Relaxed structures from a DFT study of the reaction B-N + HF → B-F + H-N of one molecule with one B-N bond in amorphous SiBCN with 8% H (modelled as Si28B24N54C8H10)

They can include metastable forms, forms that only their symmetry keeps from distorting, and reference structures, such as a clean host or a free molecule. Many lattices were held, and may come from another functional. Learned potentials proposed many of the starting structures, and made any amorphous part.

A cell of the film after the reaction (24 B, 8 C, 1 F, 11 H, 54 N and 28 Si atoms), relaxed in r2SCAN+rVV10:
126
Lattice="10.8446 0.0363 -0.2325 0.0377 11.1321 0.0623 -0.2344 0.0622 10.9848" pbc="T T T"
H 8.698 1.098 0.127
N 7.986 6.921 0.111
N 4.388 4.264 0.227
B 2.088 7.187 0.255
N 4.437 1.451 0.435
N 8.069 1.822 0.468
Si 3.405 2.886 0.509
C 7.317 4.147 0.508
N 3.509 7.597 0.498
B 5.685 4.933 0.685
N 6.738 10.743 0.663
H 0.093 7.673 0.772
N 1.05 8.006 0.885
H 7.689 10.976 0.923
B 6.235 9.281 1.164
C 1.598 11.034 1.164
Si 5.274 0.281 1.445
N 5.731 5.965 1.725
Si 7.258 6.877 1.659
N 4.877 9.775 1.673
B 8.054 4.363 1.928
Si 1.19 9.399 1.933
N 2.751 2.533 2.095
Si 3.87 8.447 2.067
Si 7.732 1.75 2.181
N 7.016 8.488 2.234
Si 1.997 1.017 2.486
N 8.204 5.711 2.487
N 8.661 0.383 2.554
N 6.098 1.191 2.632
N 8.397 3.23 2.828
H 2.757 5.21 2.839
N 2.563 9.127 2.908
N 10.809 9.707 2.873
H 8.134 10.714 2.906
Si 10.184 0.15 3.235
Si 4.924 5.779 3.228
N 3.561 4.77 3.286
N 0.504 1.406 3.354
N 4.385 7.386 3.377
Si 3.328 3.13 3.629
B 6.697 8.434 3.642
Si 7.678 5.82 4.099
C 3.419 0.179 4.231
Si 5.341 0.915 4.172
B 2.718 9.862 4.174
N 6.08 5.107 4.387
B 0.685 2.323 4.46
N 4.736 2.555 4.503
N 7.358 7.448 4.46
N 5.651 9.077 4.503
Si 8.804 3.37 4.551
B 4.609 8.103 4.622
N 2.066 2.678 4.776
Si 0.044 9.262 4.836
H 10.388 7.013 4.93
N 8.93 5.064 4.964
C 9.994 10.887 5.045
N 10.418 2.743 5.205
N 10.059 7.936 5.193
N 6.691 11.126 5.244
N 7.352 2.834 5.277
Si 5.828 3.665 5.307
H 6.901 7.443 5.371
C 1.799 9.114 5.365
B 6.06 9.865 5.615
Si 2.731 1.319 5.745
H 2.618 4.049 5.685
Si 8.384 10.859 5.824
N 3.939 7.881 5.864
H 7.417 2.17 6.036
B 2.488 7.847 6.036
N 2.89 4.87 6.235
B 9.046 7.981 6.185
Si 10.543 0.965 6.349
N 1.391 0.365 6.362
B 8.932 5.351 6.373
B 2.039 10.171 6.483
N 8.441 9.263 6.587
N 5.116 3.816 6.932
N 8.707 6.693 6.883
N 8.833 0.913 6.968
Si 10.672 3.549 6.976
B 1.836 5.545 6.956
N 5.871 9.428 7.045
N 9.098 4.145 7.206
B 3.903 4.609 7.22
N 2.099 6.973 7.195
H 5.782 0.593 7.256
Si 4.352 8.738 7.311
N 6.089 1.546 7.444
B 4.929 2.434 7.412
N 3.162 9.986 7.399
C 3.426 1.782 7.485
N 0.892 4.751 7.783
N 0.28 2.072 7.924
Si 7.398 9.336 7.901
Si 7.664 1.317 8.187
B 3.165 6.717 8.199
B 8.142 6.671 8.198
Si 3.402 0.146 8.389
B 8.325 4.068 8.422
Si 1.816 2.034 8.699
C 3.465 5.215 8.673
N 4.057 7.748 8.672
N 7.654 7.904 8.811
N 7.933 5.391 8.871
N 7.484 10.765 8.946
N 7.951 2.83 9.147
Si 1.827 4.778 9.347
N 4.746 0.118 9.444
N 2.022 0.446 9.444
F 5.101 2.555 9.539
B 4.311 5.027 9.954
Si 6.165 10.395 9.989
B 4.705 1.387 10.124
N 2.009 3.15 10.057
N 5.435 5.929 10.214
B 7.216 7.938 10.18
Si 7.168 5.567 10.347
Si 4.605 7.551 10.294
N 1.36 6.083 10.44
H 0.337 6.126 10.453
B 7.573 2.972 10.611
C 5.958 8.709 10.609
B 1.684 0.169 10.737

A cell of the film with the gas or its products, at a minimum along the reaction's path (24 B, 8 C, 1 F, 11 H, 54 N and 28 Si atoms), relaxed in r2SCAN+rVV10:
126
Lattice="10.8446 0.0363 -0.2325 0.0377 11.1321 0.0623 -0.2344 0.0622 10.9848" pbc="T T T"
N 6.233 0.442 0.063
N 4.548 4.071 0.1
H 8.746 0.946 0.184
N 8.003 6.826 0.163
B 2.172 7.23 0.259
N 4.058 1.263 0.384
Si 3.359 2.819 0.367
C 7.317 4.042 0.547
N 3.597 7.658 0.502
N 8.363 1.81 0.56
H 0.179 7.745 0.681
B 5.782 4.552 0.854
N 1.134 8.03 0.902
C 1.26 11.071 1.011
B 6.21 9.006 1.295
Si 5.228 0.36 1.45
N 5.726 5.718 1.738
Si 7.256 6.677 1.68
N 5.068 9.788 1.752
Si 1.185 9.442 1.93
N 2.584 2.603 1.985
B 8.067 4.254 2.002
Si 1.518 1.269 2.078
Si 3.913 8.504 2.079
Si 7.753 1.632 2.175
N 6.95 8.262 2.284
N 8.574 0.228 2.595
N 8.214 5.598 2.559
N 6.089 1.177 2.651
H 2.708 5.144 2.783
N 2.641 9.328 2.817
N 8.357 3.13 2.894
N 10.807 9.659 2.88
H 8.015 10.6 2.973
Si 4.862 5.719 3.228
Si 10.107 0.067 3.25
N 0.33 1.434 3.294
N 3.497 4.711 3.263
N 4.366 7.359 3.353
Si 3.256 3.055 3.582
B 6.699 8.31 3.72
Si 5.336 0.874 4.227
Si 7.645 5.743 4.159
B 2.798 9.949 4.178
N 6.021 5.089 4.42
C 3.614 0.093 4.465
B 0.627 2.289 4.458
N 4.689 2.546 4.473
N 7.394 7.375 4.527
N 5.687 9.014 4.521
Si 8.746 3.296 4.609
B 4.618 8.066 4.621
N 2.02 2.602 4.734
Si 0.052 9.211 4.838
H 10.38 6.958 4.933
N 8.884 4.991 5.022
C 9.994 10.834 5.068
N 10.386 2.71 5.214
N 10.079 7.884 5.222
N 7.279 2.792 5.341
Si 5.76 3.634 5.316
C 1.81 9.083 5.288
N 6.707 11.091 5.289
H 6.993 7.406 5.464
B 6.07 9.827 5.639
Si 2.761 1.276 5.736
H 2.61 4.066 5.668
N 3.945 7.842 5.861
Si 8.387 10.81 5.859
B 2.501 7.85 5.996
H 7.339 2.139 6.109
N 2.873 4.881 6.229
B 9.09 7.937 6.242
N 1.382 0.345 6.312
Si 10.546 0.935 6.356
B 8.911 5.303 6.424
B 2.009 10.135 6.407
N 8.449 9.207 6.605
B 1.818 5.558 6.948
N 8.73 6.647 6.939
N 8.827 0.887 6.983
Si 10.661 3.539 6.969
N 5.07 3.788 6.952
N 5.878 9.37 7.059
N 9.086 4.093 7.246
B 3.878 4.609 7.226
N 2.079 6.998 7.203
Si 4.329 8.753 7.298
N 3.089 9.944 7.339
H 5.685 0.592 7.549
C 3.383 1.782 7.519
B 4.885 2.423 7.481
N 6.03 1.547 7.652
N 0.869 4.777 7.769
N 0.28 2.068 7.896
Si 7.413 9.274 7.92
H 0.946 7.825 7.977
Si 7.68 1.269 8.239
B 3.196 6.739 8.222
Si 3.269 0.093 8.331
B 8.179 6.622 8.263
F 0.287 8.417 8.424
B 8.344 4.013 8.48
Si 1.808 2.044 8.657
C 3.473 5.239 8.677
N 4.028 7.811 8.694
N 7.961 5.334 8.935
N 7.693 7.865 8.875
N 7.486 10.711 8.927
N 7.99 2.766 9.2
Si 1.825 4.813 9.329
N 1.892 0.424 9.358
N 4.612 10.953 9.382
B 4.4 5.041 9.93
N 1.96 3.178 10.003
Si 6.158 10.422 9.962
N 5.464 6.018 10.069
Si 4.689 7.597 10.278
B 7.306 7.911 10.258
B 4.71 0.747 10.403
Si 7.104 5.522 10.363
N 1.425 6.116 10.452
H 0.404 6.166 10.515
B 1.485 0.155 10.61
B 7.692 2.876 10.673
C 6.108 8.772 10.727

A cell of the film with the gas or its products, at a minimum along the reaction's path (24 B, 8 C, 1 F, 11 H, 54 N and 28 Si atoms), relaxed in r2SCAN+rVV10:
126
Lattice="10.8446 0.0363 -0.2325 0.0377 11.1321 0.0623 -0.2344 0.0622 10.9848" pbc="T T T"
N 6.253 0.473 0.055
N 4.564 4.088 0.087
H 8.768 0.971 0.198
N 8.001 6.845 0.175
B 2.208 7.245 0.253
N 4.071 1.279 0.371
Si 3.377 2.839 0.351
N 3.627 7.685 0.496
N 8.391 1.837 0.574
C 7.324 4.062 0.557
H 0.21 7.784 0.608
B 5.793 4.576 0.845
N 1.158 8.071 0.857
C 1.263 11.114 0.982
B 6.236 9.025 1.309
Si 5.244 0.385 1.44
N 5.728 5.738 1.736
Si 7.26 6.692 1.681
N 5.097 9.816 1.757
Si 1.207 9.48 1.889
Si 1.505 1.313 2.046
N 2.591 2.626 1.965
B 8.065 4.279 2.014
Si 3.932 8.533 2.061
Si 7.756 1.661 2.176
N 6.971 8.273 2.309
N 8.565 0.251 2.601
N 6.092 1.212 2.644
N 8.209 5.623 2.586
H 2.71 5.149 2.717
N 2.658 9.366 2.786
N 8.355 3.156 2.909
H 8.004 10.642 3.018
N -0.01 9.679 3.077
Si 10.111 0.108 3.227
N 3.485 4.737 3.238
Si 4.847 5.746 3.213
N 0.323 1.479 3.267
N 4.373 7.391 3.342
Si 3.253 3.082 3.564
B 6.719 8.33 3.742
Si 5.342 0.9 4.215
Si 7.606 5.768 4.17
B 2.821 9.974 4.154
B 0.626 2.324 4.438
N 5.995 5.114 4.42
C 3.633 0.114 4.451
N 4.681 2.571 4.466
N 5.7 9.05 4.509
Si 8.729 3.303 4.622
N 7.398 7.395 4.592
B 4.63 8.101 4.606
N 2.021 2.617 4.717
Si 0.097 9.269 4.787
H 10.412 7.019 4.857
C 10.011 10.867 5.048
N 8.81 5.009 5.072
N 10.098 7.943 5.138
N 10.392 2.753 5.199
N 7.264 2.798 5.343
Si 5.75 3.655 5.314
C 1.839 9.103 5.265
N 6.73 11.111 5.285
H 6.92 7.42 5.496
B 6.087 9.851 5.635
Si 2.782 1.299 5.716
H 2.644 4.048 5.674
N 3.97 7.875 5.846
Si 8.405 10.845 5.852
B 2.522 7.863 5.992
H 7.296 2.155 6.122
N 2.913 4.876 6.21
B 9.154 8.017 6.184
N 1.406 0.36 6.293
Si 10.574 0.953 6.343
B 8.936 5.27 6.45
B 2.047 10.155 6.38
N 8.495 9.225 6.611
B 1.869 5.573 6.923
N 8.857 0.904 6.983
N 5.096 3.801 6.957
N 9.104 6.68 7.028
N 5.918 9.374 7.046
Si -0.14 3.517 7.192
B 3.905 4.624 7.226
H 10.126 6.595 7.233
N 2.123 7.001 7.17
N 9.13 4.091 7.266
Si 4.361 8.762 7.29
N 3.123 9.963 7.318
H 5.715 0.602 7.538
C 3.41 1.796 7.502
B 4.912 2.435 7.475
N 6.057 1.558 7.642
N 0.897 4.805 7.743
N 0.321 2.08 7.874
Si 7.443 9.269 7.932
Si 7.703 1.285 8.243
B 3.19 6.77 8.203
Si 3.303 0.108 8.312
B 8.381 4.033 8.518
Si 1.845 2.062 8.64
B 8.639 6.699 8.566
C 3.494 5.26 8.661
N 4.048 7.834 8.685
N 7.733 7.894 8.894
N 7.509 10.727 8.919
N 8.029 5.338 8.966
N 8.003 2.772 9.211
N 1.918 0.434 9.334
Si 1.857 4.841 9.326
F 9.886 6.895 9.259
N 4.64 10.973 9.371
B 4.416 5.063 9.917
N 1.983 3.193 9.983
Si 6.184 10.441 9.963
N 5.479 6.035 10.066
Si 4.713 7.619 10.268
B 7.326 7.942 10.26
B 4.731 0.769 10.391
Si 7.124 5.542 10.352
N 1.482 6.105 10.49
H 0.46 6.173 10.511
B 1.516 0.193 10.592
B 7.707 2.895 10.684
C 6.125 8.796 10.737

A cell of the film after the reaction (24 B, 8 C, 1 F, 11 H, 54 N and 28 Si atoms), relaxed in r2SCAN+rVV10:
126
Lattice="10.8446 0.0363 -0.2325 0.0377 11.1321 0.0623 -0.2344 0.0622 10.9848" pbc="T T T"
N 6.248 0.477 0.067
N 4.574 4.098 0.095
H 8.765 0.969 0.18
N 8.025 6.866 0.184
B 2.205 7.238 0.253
N 4.07 1.289 0.382
Si 3.379 2.85 0.36
N 3.626 7.677 0.5
N 8.385 1.832 0.561
C 7.336 4.069 0.551
H 0.206 7.734 0.673
B 5.808 4.586 0.846
N 1.155 8.046 0.883
C 1.28 11.085 1.007
B 6.224 9.041 1.289
Si 5.239 0.389 1.449
N 5.744 5.75 1.738
Si 7.272 6.709 1.68
N 5.081 9.818 1.751
Si 1.197 9.45 1.921
N 2.596 2.624 1.978
B 8.082 4.277 1.996
Si 1.537 1.285 2.072
Si 3.929 8.528 2.067
Si 7.768 1.651 2.169
N 6.974 8.301 2.281
N 8.588 0.248 2.601
N 8.23 5.623 2.561
N 6.104 1.2 2.652
H 2.726 5.156 2.737
N 2.653 9.343 2.812
N 8.372 3.15 2.89
H 8.024 10.625 2.979
N -0.025 9.628 3.115
Si 10.124 0.077 3.248
N 3.507 4.735 3.24
Si 4.866 5.749 3.217
N 0.347 1.443 3.288
N 4.389 7.393 3.348
Si 3.265 3.082 3.571
B 6.716 8.35 3.704
Si 7.633 5.757 4.14
Si 5.345 0.894 4.221
B 2.812 9.964 4.171
B 0.642 2.304 4.446
N 6.021 5.114 4.421
C 3.628 0.111 4.456
N 4.698 2.569 4.467
N 7.397 7.397 4.526
N 5.713 9.052 4.514
Si 8.757 3.296 4.598
B 4.636 8.108 4.611
N 2.033 2.618 4.724
Si 0.078 9.227 4.843
N 8.857 4.999 5.029
H 10.378 6.965 4.953
C 10.008 10.848 5.069
N 10.402 2.734 5.202
N 7.293 2.809 5.338
Si 5.77 3.65 5.311
N 10.101 7.893 5.259
C 1.83 9.096 5.29
N 6.723 11.121 5.297
H 6.862 7.424 5.391
B 6.096 9.851 5.645
Si 2.781 1.298 5.728
H 2.669 4.051 5.678
N 3.976 7.891 5.85
Si 8.399 10.853 5.861
B 2.527 7.86 6.008
H 7.336 2.159 6.11
N 2.935 4.889 6.2
B 9.046 7.992 6.185
N 1.402 0.363 6.303
Si 10.569 0.957 6.353
B 8.88 5.26 6.417
B 2.039 10.156 6.397
N 8.463 9.242 6.613
B 1.883 5.571 6.92
H 7.512 6.694 6.874
N 8.541 6.668 6.912
N 8.85 0.918 6.983
N 5.113 3.809 6.952
N 5.915 9.378 7.062
Si -0.13 3.526 7.187
B 3.922 4.634 7.222
N 2.146 6.993 7.177
N 9.144 4.128 7.261
Si 4.356 8.774 7.302
N 3.117 9.972 7.334
C 3.407 1.807 7.509
B 4.913 2.446 7.478
H 5.715 0.616 7.559
N 6.056 1.572 7.65
N 0.939 4.772 7.738
N 0.306 2.084 7.886
Si 7.443 9.3 7.955
Si 7.704 1.308 8.244
B 3.202 6.766 8.207
Si 3.296 0.121 8.324
B 8.416 4.059 8.53
B 8.645 6.72 8.506
Si 1.834 2.073 8.651
C 3.515 5.257 8.663
N 4.056 7.835 8.69
F 9.993 6.918 8.851
N 7.78 7.934 8.928
N 7.508 10.756 8.932
N 8.098 5.359 9.009
N 8.022 2.794 9.206
Si 1.866 4.842 9.314
N 1.914 0.446 9.353
N 4.637 10.989 9.377
B 4.436 5.064 9.918
N 1.989 3.203 9.993
Si 6.179 10.456 9.967
N 5.504 6.039 10.062
Si 4.718 7.618 10.268
B 7.346 7.965 10.276
B 4.728 0.779 10.401
Si 7.153 5.56 10.363
H 0.454 6.235 10.407
N 1.473 6.128 10.452
B 1.517 0.183 10.611
B 7.716 2.904 10.678
C 6.122 8.805 10.727
